Relaxed point defects in Li6Pb2O7 (P-1)

Each is one defect in a periodic cell, named by the atoms that it adds and removes. Nearby atoms may have rearranged, and its site needn't be the most stable one. Unless it was free, the lattice is the bulk crystal's, which may come from another functional.

One O vacancy (Li36O41Pb12), relaxed in r2SCAN:
89
Lattice="4.3965 -7.6104 -5.739 11.1298 -0.1297 0.4136 8.5164 -16.4052 -0.2486" pbc="T T T"
O 13.696 -18.53 -5.714
O 9.128 -13.014 -5.61
O 19.351 -18.659 -5.479
O 9.897 -7.808 -5.479
Pb 10.84 -14.351 -5.314
Pb 6.169 -8.866 -5.313
Li 13.866 -22.494 -5.245
O 11.896 -21.138 -5.095
Pb 21.095 -19.904 -5.149
Pb 16.41 -14.399 -5.132
Pb 11.711 -8.93 -5.073
Pb 15.404 -19.927 -5.05
Li 9.22 -16.85 -4.945
O 12.627 -15.632 -4.899
O 17.59 -21.418 -4.794
O 7.946 -10.205 -4.839
Li 19.446 -22.319 -4.704
Li 14.835 -16.879 -4.679
O 18.206 -15.709 -4.686
Li 10.151 -11.438 -4.611
O 13.536 -10.281 -4.637
Li 15.695 -11.426 -4.52
O 10.965 -18.158 -4.45
Li 12.563 -19.543 -4.154
O 16.446 -18.011 -4.166
O 11.788 -12.692 -4.23
O 6.933 -7.097 -4.226
O 17.251 -12.695 -4.058
Li 8.183 -14.439 -4.027
O 12.627 -7.246 -4.015
Li 18.494 -20.012 -3.801
O 9.86 -15.403 -3.808
Li 13.692 -14.463 -3.79
Li 9.086 -9.022 -3.807
O 15.421 -15.335 -3.566
Li 14.589 -9.108 -3.562
O 20.235 -20.886 -3.544
O 10.781 -9.957 -3.502
Li 11.428 -16.408 -3.4
Li 6.709 -10.903 -3.394
O 16.308 -9.957 -3.341
Li 16.985 -16.393 -3.174
Li 12.353 -10.966 -3.082
Li 8.077 -5.798 -3.143
Li 13.261 -5.536 -2.945
Li 10.889 -18.639 -2.562
Li 16.514 -18.597 -2.356
Li 6.911 -7.708 -2.385
Li 11.711 -13.167 -2.268
O 7.731 -14.156 -2.225
Li 17.304 -13.262 -2.193
Li 12.575 -7.803 -2.151
Li 9.425 -15.092 -2.029
O 13.315 -14.189 -1.983
O 8.582 -8.628 -2.027
O 4.027 -3.34 -2.015
Li 15.007 -15.04 -1.786
O 14.091 -8.909 -1.757
O 9.499 -3.302 -1.763
Li 10.292 -9.683 -1.711
O 11.494 -16.976 -1.522
O 6.716 -11.414 -1.525
Li 15.824 -9.77 -1.519
Li 5.659 -4.324 -1.46
Li 11.183 -4.24 -1.507
O 7.338 -5.803 -1.375
O 17.008 -16.965 -1.292
Li 8.366 -12.684 -1.057
O 12.219 -11.556 -1.118
O 13.26 -6.09 -1.078
O 10.536 -14.026 -0.925
O 5.794 -8.41 -0.891
Li 9.447 -7.382 -0.769
Li 4.613 -1.797 -0.799
O 16.126 -13.966 -0.685
Li 13.821 -12.762 -0.728
O 11.324 -8.421 -0.679
O 6.725 -2.955 -0.667
Li 14.735 -7.428 -0.618
Li 10.109 -1.803 -0.595
Pb 12.348 -15.235 -0.463
Pb 7.634 -9.69 -0.485
O 12.315 -3.062 -0.467
Pb 2.973 -4.248 -0.423
Pb 17.903 -15.283 -0.244
Pb 13.138 -9.843 -0.157
Pb 8.511 -4.302 -0.221
O 10.254 -5.59 0.032
O 19.657 -16.578 0.087

One O vacancy (Li36O41Pb12, charge +2), loosely relaxed in r2SCAN:
89
Lattice="4.3965 -7.6104 -5.739 11.1298 -0.1297 0.4136 4.12 -8.7948 5.4904" pbc="T T T"
O 9.951 -7.578 -5.314
O 6.937 -7.059 -4.248
O 12.666 -7.264 -4.055
Li 9.063 -8.986 -3.851
O 10.75 -9.934 -3.578
Li 14.592 -9.079 -3.587
Li 6.743 -10.898 -3.403
O 16.327 -9.946 -3.356
Li 12.335 -10.945 -3.209
Li 7.987 -5.73 -3.13
Li 13.244 -5.522 -2.961
Li 6.915 -7.737 -2.395
Li 12.65 -7.732 -2.165
O 8.599 -8.666 -2.018
O 3.997 -3.366 -2.031
Li 10.349 -9.43 -1.871
O 14.202 -8.771 -1.784
O 9.475 -3.305 -1.797
Li 15.873 -9.686 -1.556
Li 11.166 -4.24 -1.565
O 6.797 -11.426 -1.513
O 12.383 -11.464 -1.366
O 7.411 -5.872 -1.36
Li 5.589 -4.354 -1.434
O 13.178 -6.07 -1.088
Li 8.365 -12.749 -1.043
Li 13.992 -12.695 -0.924
O 5.836 -8.433 -0.869
Li 4.602 -1.876 -0.857
O 10.421 -13.819 -0.835
Li 9.253 -7.247 -0.77
O 16.08 -13.929 -0.734
O 11.409 -8.468 -0.69
O 6.663 -2.937 -0.722
Li 10.135 -1.817 -0.652
Li 14.782 -7.297 -0.602
Pb 7.651 -9.719 -0.475
O 12.285 -3.046 -0.512
Pb 12.332 -15.234 -0.433
Pb 2.926 -4.25 -0.439
Pb 17.891 -15.289 -0.284
Pb 13.234 -9.76 -0.236
Pb 8.496 -4.286 -0.245
O 4.679 -5.492 0.036
O 10.185 -5.621 0.119
Pb 11.173 -12.14 0.25
O 9.334 -11.079 0.23
O 14.941 -11.06 0.234
Pb 6.437 -6.754 0.421
Pb 1.758 -1.259 0.392
Li 9.379 -14.855 0.555
O 7.474 -13.562 0.649
Pb 16.704 -12.308 0.578
Pb 11.978 -6.784 0.607
Pb 7.313 -1.322 0.621
Li 4.857 -9.244 0.818
O 8.271 -8.078 0.839
O 12.752 -13.48 0.932
O 3.567 -2.584 0.853
Li 15.206 -14.849 1.006
Li 10.392 -9.268 1.062
O 13.806 -8.134 1.091
Li 5.684 -3.813 1.103
O 9.141 -2.654 1.068
Li 11.262 -3.815 1.219
O 6.578 -10.566 1.273
O 11.981 -10.559 1.451
O 7.342 -5.058 1.463
Li 8.159 -11.972 1.593
Li 3.802 -6.825 1.701
O 12.834 -5.078 1.67
Li 14.053 -12.319 1.877
Li 9.333 -6.858 1.915
O 5.51 -7.773 1.979
O 15.743 -13.329 2.118
O 11.027 -7.776 2.171
Li 7.092 -8.786 2.342
Li 12.613 -8.764 2.563
Li 6.484 -11.018 3.158
Li 12.057 -11.022 3.341
Li 7.331 -5.587 3.305
O 3.316 -6.557 3.489
Li 12.893 -5.655 3.518
Li 4.973 -7.538 3.745
O 8.866 -6.605 3.762
Li 10.596 -7.495 3.964
O 7.124 -9.335 4.218
O 12.567 -9.359 4.401
O 4.181 -8.789 5.324

One O vacancy (Li36O41Pb12, charge -2), loosely relaxed in r2SCAN:
89
Lattice="4.3965 -7.6104 -5.739 11.1298 -0.1297 0.4136 4.12 -8.7948 5.4904" pbc="T T T"
O 7.091 -6.986 -4.174
O 12.473 -7.303 -3.924
Li 8.999 -9.016 -3.836
O 10.698 -9.959 -3.597
Li 6.678 -10.881 -3.415
Li 14.505 -9.447 -3.38
O 16.182 -10.187 -3.268
Li 12.216 -10.989 -3.221
Li 7.707 -5.377 -3.15
Li 13.168 -5.617 -3.01
Li 7.093 -7.655 -2.412
Li 12.582 -7.779 -2.132
O 8.627 -8.704 -2.002
O 9.396 -3.476 -1.853
O 3.919 -3.188 -1.945
Li 10.305 -9.624 -1.785
O 14.188 -8.77 -1.73
Li 5.566 -4.121 -1.694
Li 11.153 -4.333 -1.584
O 6.778 -11.391 -1.516
Li 15.889 -9.788 -1.493
O 12.354 -11.447 -1.354
O 7.605 -6.022 -1.292
O 13.18 -6.079 -1.085
Li 8.367 -12.617 -1.049
O 10.515 -13.83 -0.902
O 5.837 -8.395 -0.95
Li 13.944 -12.73 -0.831
Li 9.232 -7.251 -0.806
Li 9.937 -2.039 -0.762
Li 4.404 -1.685 -0.773
O 16.248 -14.04 -0.704
O 11.403 -8.481 -0.683
Li 14.773 -7.272 -0.619
O 6.701 -3.058 -0.615
O 12.194 -3.141 -0.553
Pb 12.331 -15.253 -0.456
Pb 7.644 -9.712 -0.467
Pb 2.868 -4.172 -0.436
Pb 18.231 -15.398 -0.249
Pb 13.243 -9.796 -0.203
Pb 8.476 -4.357 -0.198
O 9.436 -10.909 -0.04
O 4.652 -5.482 -0.037
O 14.992 -11.058 0.203
O 10.208 -5.631 0.206
O 5.566 -0.066 0.206
Pb 11.167 -12.185 0.365
Pb 6.404 -6.743 0.368
Pb 1.414 -1.142 0.413
Pb 16.776 -12.369 0.602
Pb 12.001 -6.826 0.632
Pb 7.315 -1.287 0.62
O 7.451 -13.397 0.718
O 12.945 -13.481 0.78
Li 4.872 -9.268 0.784
O 8.243 -8.059 0.849
Li 15.242 -14.855 0.937
Li 9.71 -14.502 0.927
O 3.398 -2.5 0.869
Li 10.413 -9.288 0.972
Li 5.701 -3.808 0.996
O 13.808 -8.144 1.115
O 9.131 -2.71 1.067
Li 11.278 -3.921 1.214
O 6.465 -10.46 1.25
O 12.04 -10.518 1.456
O 7.29 -5.092 1.52
Li 8.493 -12.207 1.749
Li 3.756 -6.751 1.658
O 12.867 -5.148 1.682
Li 14.079 -12.419 1.859
O 5.457 -7.77 1.895
Li 9.341 -6.915 1.95
O 10.249 -13.066 2.018
O 15.726 -13.353 2.111
O 11.018 -7.835 2.168
Li 7.063 -8.761 2.297
Li 12.552 -8.885 2.577
Li 6.478 -10.923 3.174
Li 11.939 -11.163 3.315
O 3.463 -6.351 3.433
Li 7.43 -5.549 3.387
Li 5.14 -7.091 3.545
Li 12.968 -5.658 3.58
O 8.948 -6.579 3.762
Li 10.646 -7.523 4.001
O 7.174 -9.237 4.089
O 12.556 -9.555 4.339

One O vacancy (Li36O41Pb12, charge -1, atomic moments summing to 0.9 μB), loosely relaxed in r2SCAN:
89
Lattice="4.3965 -7.6104 -5.739 11.1298 -0.1297 0.4136 4.12 -8.7948 5.4904" pbc="T T T"
O 6.996 -6.993 -4.205
O 12.584 -7.338 -3.978
Li 9.01 -9.045 -3.836
O 10.707 -9.967 -3.607
Li 6.646 -10.856 -3.413
Li 14.464 -9.345 -3.413
O 16.171 -10.095 -3.295
Li 12.237 -10.995 -3.219
Li 7.666 -5.358 -3.132
Li 13.23 -5.585 -2.992
Li 7.079 -7.666 -2.42
Li 12.576 -7.757 -2.128
O 8.626 -8.714 -2.021
O 9.405 -3.506 -1.865
O 3.875 -3.17 -1.94
Li 10.315 -9.627 -1.788
O 14.176 -8.743 -1.72
Li 5.538 -4.095 -1.694
Li 11.165 -4.381 -1.574
O 6.79 -11.429 -1.536
Li 15.857 -9.73 -1.508
O 12.339 -11.438 -1.342
O 7.6 -6.039 -1.299
O 13.15 -6.033 -1.074
Li 8.415 -12.665 -1.048
O 10.503 -13.805 -0.908
O 5.847 -8.42 -0.947
Li 13.898 -12.69 -0.829
Li 9.241 -7.269 -0.817
Li 10.038 -2.108 -0.768
Li 4.361 -1.665 -0.766
O 16.28 -14.083 -0.701
O 11.392 -8.464 -0.685
Li 14.745 -7.238 -0.601
O 6.714 -3.05 -0.642
Pb 7.652 -9.729 -0.481
O 12.138 -3.082 -0.545
Pb 12.325 -15.222 -0.433
Pb 2.854 -4.154 -0.41
Pb 18.193 -15.419 -0.253
Pb 13.236 -9.78 -0.2
Pb 8.481 -4.37 -0.208
O 9.423 -10.922 -0.029
O 4.653 -5.465 -0.014
O 14.984 -11.077 0.183
O 10.216 -5.627 0.193
O 5.564 -0.066 0.206
Pb 11.157 -12.176 0.373
Pb 6.403 -6.757 0.365
Pb 1.44 -1.117 0.414
Pb 16.783 -12.389 0.575
Pb 11.992 -6.818 0.644
Pb 7.316 -1.32 0.596
O 7.499 -13.46 0.71
O 12.926 -13.492 0.806
Li 4.893 -9.302 0.767
O 8.247 -8.079 0.848
Li 15.276 -14.879 0.93
Li 9.608 -14.439 0.931
O 3.358 -2.458 0.862
Li 10.399 -9.274 0.982
Li 5.741 -3.853 0.993
O 13.794 -8.122 1.112
O 9.137 -2.74 1.073
O 6.488 -10.507 1.239
Li 11.226 -3.875 1.213
O 12.037 -10.505 1.462
O 7.301 -5.103 1.507
Li 8.474 -12.164 1.738
Li 3.783 -6.807 1.67
O 12.846 -5.113 1.7
Li 14.102 -12.447 1.858
O 5.464 -7.797 1.884
O 10.234 -13.039 2.029
Li 9.324 -6.917 1.951
O 15.763 -13.374 2.104
O 11.013 -7.829 2.184
Li 7.064 -8.783 2.292
Li 12.561 -8.877 2.583
Li 6.412 -10.953 3.157
Li 11.975 -11.186 3.295
Li 7.401 -5.548 3.383
O 3.468 -6.444 3.459
Li 5.175 -7.197 3.577
Li 12.994 -5.68 3.577
O 8.932 -6.575 3.769
Li 10.628 -7.498 4
O 7.06 -9.206 4.141
O 12.648 -9.551 4.368

One O vacancy (Li36O41Pb12, charge +1, atomic moments summing to 0.8 μB), loosely relaxed in r2SCAN:
89
Lattice="4.3965 -7.6104 -5.739 11.1298 -0.1297 0.4136 4.12 -8.7948 5.4904" pbc="T T T"
O 9.941 -7.667 -5.387
O 6.939 -7.069 -4.253
O 12.649 -7.242 -4.041
Li 9.084 -8.987 -3.833
Li 14.597 -9.073 -3.586
O 10.767 -9.946 -3.537
Li 6.728 -10.894 -3.41
O 16.321 -9.937 -3.354
Li 12.349 -10.959 -3.14
Li 8.056 -5.773 -3.138
Li 13.262 -5.52 -2.963
Li 6.898 -7.707 -2.4
Li 12.602 -7.753 -2.164
O 8.589 -8.621 -2.036
O 4.023 -3.354 -2.041
Li 10.308 -9.596 -1.779
O 14.136 -8.834 -1.783
O 9.481 -3.296 -1.788
O 6.754 -11.417 -1.534
Li 15.836 -9.735 -1.539
Li 5.641 -4.355 -1.461
Li 11.169 -4.248 -1.539
O 7.311 -5.785 -1.393
O 12.276 -11.51 -1.241
Li 8.367 -12.704 -1.076
O 13.217 -6.077 -1.091
O 10.477 -13.931 -0.908
O 5.804 -8.412 -0.894
Li 13.905 -12.735 -0.823
Li 9.421 -7.356 -0.761
Li 4.637 -1.846 -0.83
O 16.09 -13.94 -0.713
O 11.349 -8.431 -0.697
O 6.677 -2.924 -0.694
Li 14.764 -7.36 -0.615
Li 10.123 -1.806 -0.632
Pb 12.342 -15.237 -0.468
Pb 7.635 -9.69 -0.498
O 12.3 -3.045 -0.502
Pb 2.951 -4.242 -0.446
Pb 17.892 -15.276 -0.276
Pb 13.171 -9.802 -0.215
Pb 8.5 -4.286 -0.243
O 10.213 -5.608 0.041
O 9.317 -10.94 0.087
O 4.683 -5.457 0.097
O 14.954 -11.035 0.227
Pb 6.438 -6.745 0.417
Pb 1.769 -1.25 0.398
Li 9.417 -14.863 0.52
Pb 11.108 -12.255 0.481
O 7.501 -13.536 0.633
Pb 16.702 -12.291 0.579
Pb 11.996 -6.783 0.604
Pb 7.324 -1.32 0.652
Li 4.825 -9.235 0.794
O 8.243 -8.026 0.821
O 12.991 -13.633 0.914
O 3.566 -2.582 0.867
Li 15.136 -14.792 1.004
Li 10.409 -9.283 1.043
O 13.803 -8.122 1.062
Li 5.709 -3.815 1.11
O 9.149 -2.664 1.086
Li 11.272 -3.797 1.212
O 6.568 -10.545 1.274
O 12.03 -10.473 1.513
O 7.369 -5.061 1.479
Li 8.185 -11.923 1.563
Li 3.798 -6.807 1.684
O 12.829 -5.069 1.666
Li 14.084 -12.336 1.901
O 5.484 -7.779 1.949
Li 9.313 -6.854 1.919
O 15.79 -13.3 2.148
O 11.022 -7.759 2.162
Li 7.06 -8.79 2.321
Li 12.608 -8.776 2.554
Li 6.496 -11.016 3.157
Li 12.072 -10.995 3.368
Li 7.32 -5.562 3.378
O 3.314 -6.544 3.483
Li 12.886 -5.639 3.525
Li 4.98 -7.519 3.72
O 8.892 -6.594 3.739
Li 10.604 -7.476 3.954
O 7.121 -9.349 4.202
O 12.583 -9.349 4.419
O 4.152 -8.811 5.356
